Relaxed surfaces of MoSe2 (P-6m2)

Miller indices refer to the conventional cell with roughly a = 3.3 Å, c = 13.1 Å. A slab's termination, or an adsorbate's site, needn't be the most stable one. Unless it was free, the lattice is the bulk crystal's, which may come from another functional.

A (0001) slab (2 Mo and 4 Se atoms), relaxed in r2SCAN+rVV10 with the first 2 atoms held:
6
Lattice="3.3082 0 0 -1.6541 2.865 0 0 0 24.4272" pbc="T T F"
Se 1.654 0.955 10.602
Se 0 1.91 13.826
Se 1.654 0.955 7.291
Mo 0 1.91 8.945
Mo 0 0 15.481
Se 0 1.91 17.137

A (11-28) slab (40 Mo and 80 Se atoms), relaxed in r2SCAN+rVV10:
120
Lattice="11.4599 0 0 0 18.5997 0 0 0 26.2354" pbc="T T F"
Se 4.03 5.271 6.792
Se 2.15 14.626 6.842
Se 0.959 2.168 7.226
Se 9.687 4.905 7.155
Se 7.811 14.271 7.224
Se 10.535 11.522 7.261
Se 6.616 2.935 7.399
Se 4.74 12.283 7.435
Mo 2.148 4.224 7.719
Mo 0.268 13.573 7.763
Se 3.771 1.021 8.384
Se 9.527 1.1 8.373
Se 1.89 10.367 8.403
Se 7.652 10.446 8.404
Mo 4.267 3.392 8.536
Mo 10.565 3.374 8.53
Mo 2.39 12.736 8.572
Mo 8.685 12.72 8.58
Se 6.603 4.535 9.097
Se 4.729 13.874 9.14
Se 10.495 9.172 9.647
Se 4.799 9.265 9.585
Se 0.918 18.433 9.632
Se 6.676 18.528 9.575
Mo 1.875 2.151 9.704
Mo 7.678 2.223 9.658
Mo 11.456 11.488 9.738
Mo 5.802 11.559 9.692
Se 0.953 4.624 9.78
Se 10.536 13.959 9.828
Mo 4.77 1.086 10.761
Mo 10.494 1.063 10.769
Se 9.535 3.46 10.801
Se 1.943 8.059 10.771
Se 7.638 8.05 10.773
Mo 2.893 10.414 10.778
Mo 8.613 10.39 10.804
Se 3.819 17.33 10.772
Se 9.516 17.326 10.771
Se 3.752 3.446 10.894
Se 1.877 12.775 10.93
Se 7.655 12.785 10.853
Se 6.672 2.252 11.945
Se 4.792 6.856 11.923
Se 10.505 6.857 11.928
Se 0.936 16.146 11.942
Se 6.666 16.142 11.935
Mo 7.6 18.493 11.942
Se 0.909 2.186 12.014
Mo 0.007 9.183 11.971
Mo 5.723 9.208 11.953
Se 4.792 11.567 11.976
Mo 1.89 18.474 11.96
Se 10.495 11.499 12.053
Se 3.821 1.044 13.118
Se 9.521 1.044 13.106
Se 1.937 5.674 13.109
Se 7.635 5.673 13.089
Mo 2.89 8.008 13.118
Mo 8.593 8.008 13.118
Se 1.937 10.343 13.127
Se 7.635 10.344 13.146
Se 3.821 14.973 13.117
Se 9.521 14.973 13.13
Mo 4.768 17.308 13.118
Mo 10.479 17.308 13.118
Se 10.495 4.518 14.183
Se 0.909 13.831 14.222
Se 4.792 4.45 14.259
Mo 0.007 6.834 14.264
Mo 5.723 6.809 14.282
Se 4.792 9.161 14.312
Se 10.505 9.16 14.307
Se 6.672 13.764 14.29
Mo 1.89 16.142 14.276
Mo 7.6 16.124 14.294
Se 0.936 18.471 14.294
Se 6.666 18.475 14.3
Se 1.877 3.242 15.305
Se 3.752 12.571 15.341
Se 7.655 3.232 15.382
Mo 8.613 5.627 15.431
Se 9.535 12.557 15.434
Mo 2.893 5.603 15.457
Se 1.943 7.958 15.465
Se 7.638 7.967 15.462
Mo 4.77 14.931 15.474
Mo 10.494 14.954 15.466
Se 3.819 17.286 15.463
Se 9.516 17.291 15.464
Se 10.536 2.058 16.408
Mo 5.802 4.458 16.543
Mo 11.456 4.529 16.497
Se 0.953 11.393 16.456
Mo 1.875 13.866 16.531
Se 10.495 6.845 16.588
Mo 7.678 13.794 16.578
Se 0.918 16.184 16.603
Se 4.799 6.752 16.651
Se 6.676 16.089 16.66
Se 4.729 2.143 17.096
Se 6.603 11.482 17.138
Mo 2.39 3.281 17.663
Mo 8.685 3.297 17.655
Mo 4.267 12.625 17.7
Mo 10.565 12.643 17.706
Se 1.89 5.65 17.833
Se 7.652 5.571 17.831
Se 9.527 14.917 17.862
Se 3.771 14.996 17.852
Mo 0.268 2.444 18.473
Mo 2.148 11.793 18.517
Se 4.74 3.734 18.8
Se 6.616 13.081 18.836
Se 7.811 1.746 19.011
Se 10.535 4.495 18.975
Se 0.959 13.849 19.009
Se 9.687 11.112 19.081
Se 2.15 1.391 19.393
Se 4.03 10.746 19.444

A (10-14) slab (24 Mo and 48 Se atoms), relaxed in r2SCAN+rVV10 with the first 26 atoms held:
72
Lattice="6.6164 0 0 0 17.3831 0 0 0 27.5346" pbc="T T F"
Se 0 1.123 11.628
Se 3.308 1.123 11.628
Se 1.654 14.127 11.598
Se 4.962 14.127 11.598
Mo 0 16.001 11.972
Mo 3.308 16.001 11.972
Se 1.654 4.176 13.035
Se 4.962 4.176 13.035
Se 0 8.555 13.064
Se 3.308 8.555 13.064
Mo 0 6.051 13.408
Mo 3.308 6.051 13.408
Se 0 12.238 13.753
Se 3.308 12.238 13.753
Se 1.654 16.617 13.782
Se 4.962 16.617 13.782
Mo 1.654 14.113 14.126
Mo 4.962 14.113 14.126
Se 0 2.287 15.189
Se 3.308 2.287 15.189
Se 1.654 6.666 15.218
Se 4.962 6.666 15.218
Mo 1.654 4.162 15.562
Mo 4.962 4.162 15.562
Se 0 14.728 15.936
Se 3.308 14.728 15.936
Se 0 3.92 6.106
Se 1.643 0.538 7.245
Se 4.973 0.538 7.245
Se 0 11.427 7.603
Se 3.308 11.426 7.601
Mo 3.308 2.294 7.826
Mo 0 2.367 7.751
Se 1.654 8.013 8.659
Se 4.962 8.013 8.659
Mo 0 9.825 9.206
Mo 3.308 9.826 9.207
Se 0 16.016 9.447
Se 3.308 16.028 9.441
Se 1.647 3.07 9.503
Se 4.97 3.07 9.503
Mo 1.639 0.517 9.815
Mo 4.977 0.517 9.815
Se 0 6.088 10.873
Se 3.308 6.089 10.874
Se 1.654 10.529 10.946
Se 4.962 10.529 10.946
Mo 1.654 7.955 11.258
Mo 4.963 7.955 11.258
Se 1.655 10.333 15.906
Se 4.961 10.333 15.906
Mo 0 12.243 16.266
Mo 3.308 12.212 16.291
Se 1.655 0.326 17.289
Se 4.962 0.326 17.289
Se 0 4.784 17.372
Se 3.308 4.761 17.385
Mo 0 2.271 17.693
Mo 3.308 2.252 17.732
Se 0 8.483 18.019
Se 1.659 12.825 18.113
Se 4.957 12.825 18.113
Mo 1.632 10.345 18.383
Mo 4.984 10.345 18.383
Se 3.308 9.011 19.52
Se 1.622 2.894 19.594
Se 4.994 2.894 19.594
Mo 1.393 0.491 19.655
Mo 5.223 0.491 19.655
Se 0 10.888 20.181
Se 0 16.218 20.764
Se 3.308 0.098 21.168

A (10-13) slab (20 Mo and 40 Se atoms), relaxed in r2SCAN+rVV10 with the first 20 atoms held:
60
Lattice="6.6164 0 0 1.6541 15.6434 0 0 0 26.549" pbc="T T F"
Se 3.308 2.647 12.078
Se 6.616 2.647 12.078
Se 3.308 10.206 12.476
Se 6.616 10.206 12.476
Se 3.308 13.949 12.652
Se 6.616 13.949 12.652
Mo 3.308 0.214 12.764
Mo 6.616 0.214 12.764
Se 1.654 5.865 13.051
Se 4.962 5.865 13.051
Mo 3.308 7.773 13.163
Mo 6.616 7.773 13.163
Se 1.654 1.073 14.471
Se 4.962 1.073 14.471
Se 1.654 8.632 14.87
Se 4.962 8.632 14.87
Se 1.654 12.375 15.046
Se 4.962 12.375 15.046
Mo 3.308 14.283 15.157
Mo 6.616 14.283 15.157
Se 4.962 4.505 6.435
Se 3.654 12.327 6.635
Se 6.269 12.326 6.635
Se 1.654 1.636 7.769
Se 4.962 1.312 7.89
Mo 3.546 3.332 8.07
Mo 6.378 3.333 8.069
Se 4.962 9.012 8.171
Se 1.654 9.13 8.221
Mo 3.432 10.932 8.482
Mo 6.493 10.933 8.483
Se 1.654 4.273 9.515
Se 4.962 4.265 9.86
Se 1.655 11.826 10.055
Se 4.962 11.906 10.15
Se 1.681 15.541 10.256
Se 4.935 15.543 10.255
Mo 1.653 1.822 10.353
Mo 4.963 1.793 10.366
Se 3.309 7.471 10.648
Se 6.615 7.471 10.647
Mo 1.654 9.361 10.784
Mo 4.962 9.381 10.754
Se 3.311 4.221 15.404
Se 6.616 4.224 15.409
Mo 1.656 6.198 15.536
Mo 4.962 6.193 15.575
Se 1.646 15.13 16.894
Se 4.973 15.135 16.889
Se 3.275 7.083 17.335
Se 6.648 7.097 17.33
Se 3.307 10.825 17.396
Mo 1.674 12.711 17.502
Mo 4.944 12.718 17.504
Mo 3.048 4.711 17.726
Mo 6.877 4.725 17.729
Se 6.616 11.585 18.845
Se 1.649 3.221 19.043
Se 3.312 13.516 19.201
Se 4.962 4.54 19.281

A (10-13) slab (20 Mo and 40 Se atoms), relaxed in r2SCAN+rVV10 with the first 20 atoms held:
60
Lattice="6.6164 0 0 1.6541 15.6434 0 0 0 26.549" pbc="T T F"
Se 3.308 2.647 12.078
Se 6.616 2.647 12.078
Se 3.308 10.206 12.476
Se 6.616 10.206 12.476
Se 3.308 13.949 12.652
Se 6.616 13.949 12.652
Mo 3.308 0.214 12.764
Mo 6.616 0.214 12.764
Se 1.654 5.865 13.051
Se 4.962 5.865 13.051
Mo 3.308 7.773 13.163
Mo 6.616 7.773 13.163
Se 1.654 1.073 14.471
Se 4.962 1.073 14.471
Se 1.654 8.632 14.87
Se 4.962 8.632 14.87
Se 1.654 12.375 15.046
Se 4.962 12.375 15.046
Mo 3.308 14.283 15.157
Mo 6.616 14.283 15.157
Se 4.962 4.494 6.44
Se 3.668 12.329 6.635
Se 6.257 12.327 6.634
Se 1.654 1.633 7.767
Se 4.962 1.307 7.886
Mo 3.547 3.328 8.077
Mo 6.377 3.328 8.076
Se 4.962 9.016 8.17
Se 1.654 9.128 8.218
Mo 3.425 10.931 8.486
Mo 6.5 10.932 8.487
Se 1.654 4.277 9.516
Se 4.962 4.272 9.864
Se 1.655 11.832 10.06
Se 4.962 11.908 10.149
Se 1.681 15.545 10.256
Se 4.936 15.546 10.256
Mo 1.654 1.824 10.354
Mo 4.963 1.799 10.359
Se 3.309 7.472 10.648
Se 6.615 7.473 10.647
Mo 1.654 9.364 10.781
Mo 4.962 9.383 10.752
Se 3.311 4.219 15.406
Se 6.614 4.222 15.41
Mo 1.654 6.199 15.536
Mo 4.962 6.194 15.573
Se 1.646 15.126 16.896
Se 4.973 15.132 16.891
Se 3.275 7.082 17.333
Se 6.647 7.097 17.328
Se 3.308 10.815 17.386
Mo 1.676 12.703 17.5
Mo 4.944 12.711 17.501
Mo 3.047 4.71 17.727
Mo 6.871 4.724 17.73
Se 6.616 11.488 18.762
Se 1.645 3.229 19.049
Se 3.314 13.49 19.204
Se 4.958 4.55 19.286
